Relaxed structures: I4/mmm MoSi2(110) on I41/a SrZnF4(001)

5 cells of MoSi2(110) on 3 of SrZnF4(001), with [3-31] along [110]; the film is strained by +2.0% and −2.0% in the plane and +0.0% along its normal. The learned potential PET-MAD placed the film on the substrate, for up to three pairs of terminations. DFT then relaxed up to 6 Å on each side of the interface, with the rest of the substrate held and the rest of the film rigid, and the same atoms of each slab alone.

The interface (84 F, 30 Mo, 60 Si, 21 Sr and 21 Zn atoms), relaxed in r2SCAN+rVV10:
216
Lattice="5.4266 5.4266 0 -10.8533 5.4266 0 0 0 46.08" pbc="T T F"
F -1.057 1.279 6.784
F -4.368 4.148 6.785
F 1.059 4.148 6.785
F -6.484 6.706 6.784
F -1.057 6.706 6.784
F -4.368 9.575 6.785
Sr -2.714 2.712 7.738
Sr 2.713 2.712 7.738
Zn -5.428 5.426 7.682
Zn -0.002 5.426 7.682
Zn 5.425 5.426 7.682
Sr -2.714 8.139 7.738
F -6.794 4.487 8.69
F -1.367 4.487 8.69
F 4.059 4.487 8.69
F -9.475 6.354 8.681
F -4.049 6.354 8.681
F 1.378 6.354 8.681
F -1.389 1.826 9.65
F -4.026 3.589 9.655
F 1.401 3.589 9.655
F -6.816 7.252 9.65
F -1.389 7.252 9.65
F -4.026 9.016 9.655
Zn -5.427 2.714 10.626
Zn 0 2.714 10.626
Sr -8.141 5.425 10.612
Sr -2.714 5.425 10.612
Sr 2.713 5.425 10.612
Zn -5.427 8.14 10.626
F 0.899 1.335 11.613
F -6.324 4.092 11.614
F -0.897 4.092 11.614
F -4.527 6.761 11.613
F 0.899 6.761 11.613
F -6.324 9.519 11.614
F -1.804 1.348 12.513
F -3.623 4.079 12.513
F 1.804 4.079 12.513
F -7.23 6.774 12.513
F -1.804 6.774 12.513
F -3.623 9.505 12.513
Sr 0 0 13.516
Zn -2.713 2.713 13.516
Zn 2.713 2.713 13.516
Sr -5.427 5.427 13.516
Sr 0 5.427 13.516
Zn -2.713 8.14 13.516
F 1.348 1.803 14.518
F -6.774 3.623 14.518
F -1.348 3.623 14.518
F -4.079 7.23 14.518
F 1.348 7.23 14.518
F -6.774 9.05 14.518
F -1.348 0.91 15.401
F -4.079 4.517 15.401
F 1.348 4.517 15.401
F -6.774 6.337 15.401
F -1.348 6.337 15.401
F -4.079 9.943 15.401
Sr -5.427 2.713 16.404
Sr 0 2.713 16.404
Zn -8.14 5.427 16.404
Zn -2.713 5.427 16.404
Zn 2.713 5.427 16.404
Sr -5.427 8.14 16.404
F -7.23 4.061 17.406
F -1.804 4.061 17.406
F 3.623 4.061 17.406
F -9.05 6.792 17.406
F -3.623 6.792 17.406
F 1.804 6.792 17.406
F -0.91 1.366 18.289
F -4.517 4.061 18.289
F 0.91 4.061 18.289
F -6.337 6.792 18.289
F -0.91 6.792 18.289
F -4.517 9.488 18.289
Zn 0 0 19.291
Sr -2.713 2.713 19.291
Sr 2.713 2.713 19.291
Zn -5.427 5.427 19.291
Zn 0 5.427 19.291
Sr -2.713 8.14 19.291
F -6.792 4.517 20.294
F -1.366 4.517 20.294
F 4.061 4.517 20.294
F -9.488 6.336 20.294
F -4.061 6.337 20.294
F 1.366 6.336 20.294
F -3.999 3.686 21.123
F -6.856 7.181 21.137
F -1.348 1.803 21.192
F 1.333 3.618 21.159
F -1.344 7.237 21.181
F -4.053 8.975 21.267
Zn -5.362 2.771 22.059
Zn 0.041 2.68 22.225
Sr -8.14 5.368 22.221
Sr 2.725 5.392 22.17
Sr -2.714 5.497 22.208
Zn -5.469 8.006 22.151
F -6.301 4.077 23.057
F -4.672 6.558 23.069
F 0.906 6.795 23.084
F -6.322 9.423 23.134
F 0.933 1.266 23.184
F -1.074 3.959 23.209
F 1.485 3.999 23.911
F -1.615 1.285 23.97
F -3.695 4.033 23.989
F -7.202 6.875 24.018
F -2.131 6.58 24.436
F -3.256 9.492 24.45
Zn -2.272 2.953 24.647
Zn 2.579 2.757 24.94
Sr -5.537 5.278 25.014
Sr -5.36 10.601 25.022
Sr 0.089 5.855 25.12
Zn -2.754 7.987 25.729
F 3.306 4.348 25.783
F -4.789 7.474 25.766
F -0.535 8.321 25.774
F -1.166 3.917 25.89
F -9.201 6.772 25.885
F -3.308 1.871 25.986
Si -3.238 2.152 27.85
Si -2.848 9.042 28.047
Si -3.887 4.601 28.054
Si -6.528 5.447 28.141
Mo -9.046 6.162 28.145
Si -2.151 6.468 28.113
Mo -4.707 7.221 28.1
Mo -0.322 8.291 28.108
Si -0.726 1.405 28.164
Si 1.096 3.254 28.182
Mo -1.376 3.948 28.156
Mo 2.954 4.978 28.161
Si 0.478 5.746 28.214
Si -7.184 7.919 28.184
Si -5.382 9.772 28.197
Si 1.487 1.94 30.346
Si -1.075 2.706 30.338
Mo -3.587 3.414 30.333
Si -6.103 4.106 30.304
Si -8.662 4.87 30.324
Si -1.763 5.202 30.333
Si -4.319 5.948 30.287
Si 2.578 6.297 30.309
Si 0.025 7.055 30.324
Mo -2.508 7.753 30.308
Si -5.016 8.438 30.331
Si 3.28 3.79 30.354
Mo 0.763 4.497 30.374
Mo 5.098 5.582 30.367
Mo -6.843 6.658 30.361
Si -0.683 1.411 32.617
Si -3.23 2.153 32.603
Si 1.113 3.234 32.621
Mo -1.411 3.952 32.597
Si -3.935 4.659 32.58
Mo 2.929 5.039 32.599
Si -6.483 5.401 32.608
Si 0.404 5.756 32.614
Mo -9.009 6.116 32.598
Si -2.149 6.495 32.601
Mo -4.665 7.202 32.59
Si -7.192 7.915 32.617
Mo -0.334 8.291 32.59
Si -2.851 8.999 32.602
Si -5.399 9.744 32.614
Si 1.487 1.945 34.858
Si -1.057 2.697 34.858
Mo -3.582 3.405 34.857
Si 3.284 3.782 34.858
Si -6.111 4.116 34.858
Mo 0.759 4.49 34.857
Si -8.654 4.868 34.858
Si -1.769 5.201 34.858
Mo 5.101 5.576 34.857
Si -4.313 5.953 34.858
Si 2.572 6.287 34.858
Mo -6.838 6.661 34.857
Si 0.028 7.038 34.858
Mo -2.497 7.746 34.857
Si -5.025 8.457 34.858
Si -0.68 1.406 37.121
Si -3.229 2.152 37.122
Si 1.112 3.237 37.122
Mo -1.411 3.948 37.076
Si -3.937 4.662 37.121
Mo 2.93 5.034 37.076
Si -6.485 5.408 37.122
Si 0.405 5.748 37.121
Mo -9.008 6.119 37.076
Si -2.144 6.493 37.122
Mo -4.667 7.204 37.076
Si -7.192 7.918 37.121
Mo -0.326 8.29 37.076
Si -2.851 9.004 37.121
Si -5.4 9.749 37.122
Mo -3.579 3.408 39.26
Mo 0.762 4.493 39.26
Mo 5.103 5.578 39.26
Mo -6.835 6.663 39.26
Mo -2.494 7.749 39.26
Si 1.503 1.949 39.352
Si -1.065 2.697 39.353
Si 3.277 3.783 39.353
Si -6.095 4.12 39.352
Si -8.662 4.868 39.353
Si -1.754 5.205 39.352
Si -4.321 5.953 39.353
Si 2.588 6.29 39.352
Si 0.021 7.039 39.353
Si -5.009 8.461 39.352

The strained slab of I4/mmm MoSi2(110) alone (30 Mo and 60 Si atoms), relaxed in r2SCAN+rVV10:
90
Lattice="5.4266 5.4266 0 -10.8533 5.4266 0 0 0 25.6" pbc="T T F"
Si -0.652 1.383 7.164
Si -3.229 2.146 7.164
Si 1.112 3.231 7.164
Mo -1.398 3.935 7.233
Si -3.908 4.639 7.164
Mo 2.944 5.02 7.233
Si -6.485 5.402 7.164
Si 0.433 5.725 7.164
Mo -8.995 6.106 7.233
Si -2.144 6.487 7.164
Mo -4.654 7.191 7.233
Si -7.164 7.895 7.164
Mo -0.312 8.276 7.233
Si -2.822 8.981 7.164
Si -5.399 9.743 7.164
Si 1.509 1.925 9.387
Si -1.048 2.688 9.386
Mo -3.568 3.392 9.424
Si 3.293 3.773 9.386
Si -6.089 4.096 9.387
Mo 0.773 4.477 9.424
Si -8.646 4.859 9.386
Si -1.747 5.181 9.387
Mo 5.114 5.563 9.424
Si -4.304 5.944 9.386
Si 2.594 6.267 9.387
Mo -6.825 6.648 9.424
Si 0.037 7.029 9.386
Mo -2.483 7.733 9.424
Si -5.003 8.437 9.387
Si -0.666 1.392 11.666
Si -3.215 2.134 11.665
Si 1.126 3.22 11.665
Mo -1.398 3.934 11.666
Si -3.922 4.648 11.666
Mo 2.943 5.019 11.667
Si -6.471 5.39 11.665
Si 0.419 5.733 11.666
Mo -8.995 6.104 11.667
Si -2.13 6.476 11.665
Mo -4.654 7.19 11.667
Si -7.178 7.904 11.666
Mo -0.313 8.275 11.666
Si -2.837 8.989 11.666
Si -5.386 9.732 11.665
Si 1.501 1.93 13.92
Si -1.043 2.682 13.92
Mo -3.568 3.389 13.919
Si 3.298 3.767 13.92
Si -6.097 4.1 13.92
Mo 0.773 4.475 13.919
Si -8.64 4.852 13.92
Si -1.755 5.186 13.92
Mo 5.114 5.56 13.919
Si -4.299 5.937 13.92
Si 2.586 6.271 13.92
Mo -6.824 6.645 13.919
Si 0.042 7.023 13.92
Mo -2.483 7.731 13.919
Si -5.011 8.442 13.92
Mo -1.397 3.933 16.138
Mo 2.944 5.018 16.138
Mo -8.995 6.104 16.138
Mo -4.653 7.189 16.138
Mo -0.312 8.274 16.138
Si -0.667 1.391 16.184
Si -3.216 2.136 16.184
Si 1.126 3.221 16.184
Si -3.923 4.647 16.184
Si -6.472 5.392 16.184
Si 0.419 5.732 16.184
Si -2.13 6.477 16.184
Si -7.178 7.903 16.184
Si -2.837 8.988 16.184
Si -5.386 9.733 16.184
Mo -3.565 3.392 18.322
Mo 0.776 4.477 18.322
Mo 5.117 5.562 18.322
Mo -6.821 6.648 18.322
Mo -2.48 7.733 18.322
Si 1.516 1.933 18.415
Si -1.051 2.682 18.415
Si 3.291 3.767 18.415
Si -6.081 4.104 18.415
Si -8.648 4.852 18.415
Si -1.74 5.189 18.415
Si -4.307 5.938 18.415
Si 2.602 6.275 18.415
Si 0.035 7.023 18.415
Si -4.995 8.445 18.415
